Crystal record: Ca3Sn (P63/m)

The starting structure is a guess, made by putting other elements into another crystal's structure, and relaxing or resizing it with learned potentials.

We optimised the atoms and lattice with plane-wave r2SCAN in our DFT code, keeping the symmetry. For comparison we relaxed it with PBEsol (our DFT code), the machine-learned potential PET-OMat-S and r2SCAN+D3(BJ) (our DFT code).

Computing times, on virtual CPUs of a shared AMD EPYC server
Method | k-points | One run
r2SCAN (our DFT code) | 6×6×7 | 62 s on 1 CPU
r2SCAN (GPAW) | 6×6×7 | not given
PBEsol (our DFT code) | 6×6×7 | 35 s on 1 CPU
r2SCAN+D3(BJ) (our DFT code) | 6×6×7 | 37 s on 1 CPU
HSE06 (our DFT code) | 6×6×7 | 38 s on 8 CPUs
HSEsol (our DFT code) | 6×6×7 | 55 s on 8 CPUs
PET-OMat-S | n/a | under 1 s on 1 CPU
One run is the wall time to compute the 8-atom cell from scratch, at fixed geometry with those k-points, plus any analysis of its bands, orbitals and charges, which differs between methods.

The density of states is a broadened average over interpolated bands, and can be 20% or more from the value at the Fermi level itself.

The crystal is hexagonal (P63/m). Its primitive cell in extended XYZ format, in Å:
8
Lattice="7.2485 0 0 -3.6243 6.2774 0 0 0 5.5623" pbc="T T T"
Ca 2.034 0.831 1.391
Ca 1.591 5.446 4.172
Ca 0.297 2.177 4.172
Ca 3.327 4.101 1.391
Ca 5.512 1.345 1.391
Ca -1.888 4.932 4.172
Sn 0 4.185 1.391
Sn 3.624 2.092 4.172

At 0 K, PBEsol finds no imaginary vibration at the zone centre.

Property | r2SCAN | PBEsol | PET-OMat-S | r2SCAN+D3(BJ)
Formation energy (eV/atom) | −0.529 | −0.504 | −0.457 | −0.563
Volume per atom (Å³) | 31.64 | 30.46 | 32.15 | 30.68
Bulk modulus (GPa) | n/a | 27 | 22 | n/a
Density of states at E_F (states/eV per atom) | 0.31 | 0.34 | n/a | 0.30
Shear modulus (GPa) | n/a | 19 | 15 | n/a
Debye temperature from elasticity (K) | n/a | 256 | 229 | n/a
Highest phonon at Γ (cm⁻¹) | n/a | 211 | 199 | n/a

It has no band gap in r2SCAN. It has none in HSE06 or HSEsol either.